Relaxed structures: Pnma Ni2Si(001) on P42/mnm Bi2MgO6(101)

3 cells of Ni2Si(001) on 1 of Bi2MgO6(101), with [100] along [010]; the film is strained by −1.8% and −1.8% in the plane and +1.7% along its normal. The learned potential PET-MAD placed the film on the substrate, for up to three pairs of terminations. DFT then relaxed up to 6 Å on each side of the interface, with the rest of the substrate held and the rest of the film rigid, and the same atoms of each slab alone.

The strained slab of Pnma Ni2Si(001) alone (48 Ni and 24 Si atoms), relaxed in r2SCAN+rVV10:
72
Lattice="4.826 0 0 0 10.8912 0 0 0 26.88" pbc="T T F"
Ni 4.301 3.28 6.764
Ni 4.301 6.91 6.764
Ni 4.301 10.54 6.764
Si 0.681 1.464 7.243
Si 0.681 5.095 7.243
Si 0.681 8.725 7.243
Ni 2.939 1.464 7.68
Ni 2.939 5.095 7.68
Ni 2.939 8.725 7.68
Ni 1.382 3.279 8.483
Ni 1.382 6.91 8.483
Ni 1.382 10.54 8.483
Si 3.619 3.279 8.903
Si 3.619 6.91 8.903
Si 3.619 10.54 8.903
Ni 0.027 1.464 9.613
Ni 0.027 5.095 9.613
Ni 0.027 8.725 9.613
Ni 2.427 1.464 10.157
Ni 2.427 5.094 10.157
Ni 2.427 8.725 10.157
Si 1.201 3.279 10.822
Si 1.201 6.909 10.822
Si 1.201 10.54 10.822
Ni 3.769 3.279 11.225
Ni 3.769 6.91 11.225
Ni 3.769 10.54 11.225
Ni 0.59 1.463 12.083
Ni 0.59 5.093 12.083
Ni 0.59 8.724 12.083
Si 3.145 1.464 12.462
Si 3.145 5.095 12.462
Si 3.145 8.725 12.462
Ni 1.95 3.276 13.154
Ni 1.95 6.906 13.154
Ni 1.95 10.536 13.154
Ni 4.361 3.278 13.72
Ni 4.361 6.908 13.72
Ni 4.361 10.539 13.72
Si 0.73 1.466 14.412
Si 0.73 5.096 14.412
Si 0.73 8.726 14.412
Ni 3.006 1.452 14.786
Ni 3.006 5.082 14.786
Ni 3.006 8.713 14.786
Ni 1.392 3.275 15.639
Ni 1.392 6.906 15.639
Ni 1.392 10.536 15.639
Si 3.674 3.271 16.021
Si 3.674 6.902 16.021
Si 3.674 10.532 16.021
Ni 0.047 1.458 16.71
Ni 0.047 5.088 16.71
Ni 0.047 8.719 16.71
Ni 2.466 1.457 17.22
Ni 2.466 5.087 17.22
Ni 2.466 8.717 17.22
Si 1.254 3.273 17.957
Si 1.254 6.903 17.957
Si 1.254 10.534 17.957
Ni 3.834 3.272 18.359
Ni 3.834 6.903 18.359
Ni 3.834 10.533 18.359
Ni 0.567 1.457 19.18
Ni 0.567 5.088 19.18
Ni 0.567 8.718 19.18
Si 3.106 1.458 19.555
Si 3.106 5.089 19.555
Si 3.106 8.719 19.555
Ni 1.944 3.274 20.1
Ni 1.944 6.904 20.1
Ni 1.944 10.534 20.1
